Relaxed surfaces of Ga2SnTe (P-4m2)

Miller indices refer to the conventional cell with roughly a = 4.4 Å, c = 6.1 Å. A slab's termination, or an adsorbate's site, needn't be the most stable one. Unless it was free, the lattice is the bulk crystal's, which may come from another functional.

A (112) slab (14 Ga, 7 Sn and 7 Te atoms), relaxed in r2SCAN:
28
Lattice="6.3015 0 0 0 8.7351 0 0 0 27.5878" pbc="T T F"
Sn 3.412 6.356 6.694
Te 3.134 1.962 7.272
Ga 1.925 4.395 7.74
Ga 1.98 8.318 7.748
Ga 4.552 6.243 9.151
Sn 6.206 4.202 9.399
Ga 4.658 2.093 9.524
Te 6.171 8.496 9.467
Ga 1.468 3.991 11.503
Sn 3.08 1.917 11.616
Te 3.06 6.264 11.566
Ga 1.509 8.554 11.736
Ga 4.626 1.723 13.719
Te 6.2 4.011 13.794
Sn 6.213 8.378 13.794
Ga 4.626 6.299 13.868
Ga 1.509 8.202 15.852
Te 3.06 1.758 16.022
Sn 3.08 6.104 15.972
Ga 1.468 4.03 16.085
Ga 4.658 5.929 18.064
Te 6.171 8.26 18.121
Sn 6.206 3.819 18.189
Ga 4.552 1.779 18.437
Ga 1.925 3.626 19.847
Ga 1.98 8.438 19.84
Te 3.134 6.06 20.316
Sn 3.412 1.665 20.894

A (210) slab (28 Ga, 14 Sn and 14 Te atoms), relaxed in r2SCAN:
56
Lattice="9.9636 0 0 0 12.0982 0 0 0 28.2291" pbc="T T F"
Sn 4.716 5.514 6.985
Te 6.527 3.413 8.113
Ga 9.48 8.146 8.2
Te 6.997 9.091 8.17
Ga 2.592 4.989 8.487
Sn 9.751 0.473 8.587
Ga 0.883 10.205 8.688
Sn 0.096 5.756 9.001
Ga 5.15 7.252 9.076
Ga 5.219 1.874 9.731
Ga 8.118 10.817 9.942
Te 2.98 8.951 10.101
Ga 7.946 4.662 10.169
Te 2.922 3.014 10.351
Ga 0.807 1.125 10.95
Ga 1.002 7.259 11.093
Sn 6.035 11.937 11.132
Sn 6.067 6.133 11.249
Ga 3.913 10.66 12.037
Te 8.916 2.939 12.099
Te 9.03 9.058 12.084
Ga 4.097 4.718 12.242
Sn 1.939 12.075 13.03
Ga 6.959 1.33 13.125
Sn 1.975 5.956 13.158
Ga 7.07 7.467 13.23
Ga 9.922 4.579 14.123
Te 4.959 9.054 14.066
Ga 0.042 10.628 14.106
Te 5.005 3.005 14.163
Ga 2.894 1.418 14.999
Ga 3.005 7.379 15.104
Sn 7.989 12.005 15.071
Sn 8.025 6.026 15.2
Ga 5.866 10.767 15.987
Te 0.934 3.009 16.145
Te 1.048 8.988 16.13
Ga 6.051 4.611 16.192
Sn 3.896 0.084 16.98
Ga 8.962 1.21 17.137
Sn 3.929 5.888 17.097
Ga 9.157 7.174 17.279
Te 7.041 9.063 17.879
Te 6.984 2.902 18.128
Ga 2.018 10.711 18.06
Ga 1.846 4.768 18.287
Ga 4.745 7.923 18.499
Ga 4.814 1.203 19.154
Sn 9.868 11.805 19.228
Ga 9.081 4.156 19.542
Sn 0.212 6.522 19.642
Ga 7.372 11.038 19.742
Ga 0.483 2.096 20.029
Te 2.966 3.042 20.059
Te 3.437 9.462 20.116
Sn 5.247 11.563 21.244

A (113) slab (28 Ga, 14 Sn and 14 Te atoms), relaxed in r2SCAN with the first 18 atoms held:
56
Lattice="6.3015 0 0 0 22.4444 0 0 0 26.1685" pbc="T T F"
Te 3.151 10.199 11.386
Te 0 21.421 11.386
Ga 4.726 1.199 11.937
Ga 1.575 12.422 11.937
Sn 0 3.261 12.235
Sn 3.151 14.483 12.235
Ga 4.726 5.322 12.534
Ga 1.575 16.544 12.534
Te 0 7.545 13.084
Te 3.151 18.767 13.084
Ga 4.726 9.768 13.635
Ga 1.575 20.99 13.635
Sn 3.151 0.607 13.933
Sn 0 11.829 13.933
Ga 1.575 2.668 14.232
Ga 4.726 13.89 14.232
Te 3.151 4.891 14.783
Te 0 16.113 14.783
Sn 5.601 21.659 7.061
Te 3.473 15.362 7.943
Te 6.251 4.018 7.985
Ga 5.061 1.597 8.156
Sn 0.174 8.706 8.291
Ga 2.865 12.823 8.735
Sn 3.476 20.107 8.651
Ga 2.212 17.699 8.751
Ga 5.116 6.425 8.862
Ga 1.31 21.674 8.957
Ga 4.637 10.704 9.093
Te 0.169 12.814 9.626
Te 2.893 1.531 9.762
Ga 1.536 3.88 10.204
Ga 4.903 15.107 10.267
Sn 0.154 17.249 10.449
Sn 3.102 5.981 10.502
Ga 1.408 8.057 10.656
Ga 4.732 19.229 10.824
Ga 4.732 18.305 15.344
Ga 1.408 7.033 15.512
Sn 3.102 9.108 15.666
Sn 0.154 20.285 15.719
Ga 4.903 22.427 15.901
Ga 1.536 11.21 15.965
Te 2.893 13.559 16.407
Te 0.169 2.275 16.543
Ga 4.637 4.386 17.076
Ga 1.31 15.86 17.211
Ga 5.116 8.665 17.306
Ga 2.865 2.267 17.433
Ga 2.212 19.835 17.418
Sn 3.476 17.427 17.517
Sn 0.174 6.383 17.878
Ga 5.061 13.493 18.013
Te 6.251 11.071 18.184
Te 3.473 22.173 18.226
Sn 5.601 15.876 19.107

A (111) slab (24 Ga, 12 Sn and 12 Te atoms), relaxed in r2SCAN:
48
Lattice="6.3015 0 0 0 13.641 0 0 0 31.0466" pbc="T T F"
Te 5.687 1.525 7.558
Sn 0.094 10.565 7.983
Sn 3.519 3.553 8.068
Ga 4.998 12.782 8.509
Ga 3.54 6.357 8.805
Ga 1.549 2.11 9.31
Ga 4.928 8.813 9.431
Te 0.08 6.435 9.922
Te 2.848 13.35 10.037
Ga 1.309 11.037 10.364
Ga 4.57 4.406 10.555
Sn 3.024 9.203 11.242
Sn 6.222 2.504 11.362
Ga 4.627 0.516 12.086
Ga 1.473 7.28 12.135
Te 6.161 11.906 12.66
Te 3.032 5.09 12.775
Ga 4.574 9.748 13.295
Ga 1.429 2.934 13.448
Sn 3.056 1 14.146
Sn 6.157 7.823 14.116
Ga 1.436 12.694 14.822
Ga 4.602 5.876 14.915
Te 3.001 10.495 15.454
Te 6.152 3.687 15.593
Ga 1.451 8.306 16.131
Ga 4.587 1.488 16.224
Sn 3.007 6.359 16.931
Sn 6.207 13.182 16.9
Ga 4.58 11.249 17.598
Ga 1.424 4.434 17.751
Te 6.182 9.092 18.272
Te 3.01 2.276 18.386
Ga 4.624 6.902 18.912
Ga 1.476 0.025 18.961
Sn 3.071 11.678 19.684
Sn 6.174 4.979 19.805
Ga 1.419 9.777 20.491
Ga 4.46 3.146 20.683
Te 5.999 0.832 21.01
Te 3.231 7.748 21.125
Ga 1.777 5.369 21.615
Ga 4.7 12.072 21.737
Ga 0.389 7.826 22.242
Ga 1.848 1.401 22.537
Sn 0.368 10.63 22.979
Sn 3.244 3.617 23.064
Te 2.536 12.658 23.489
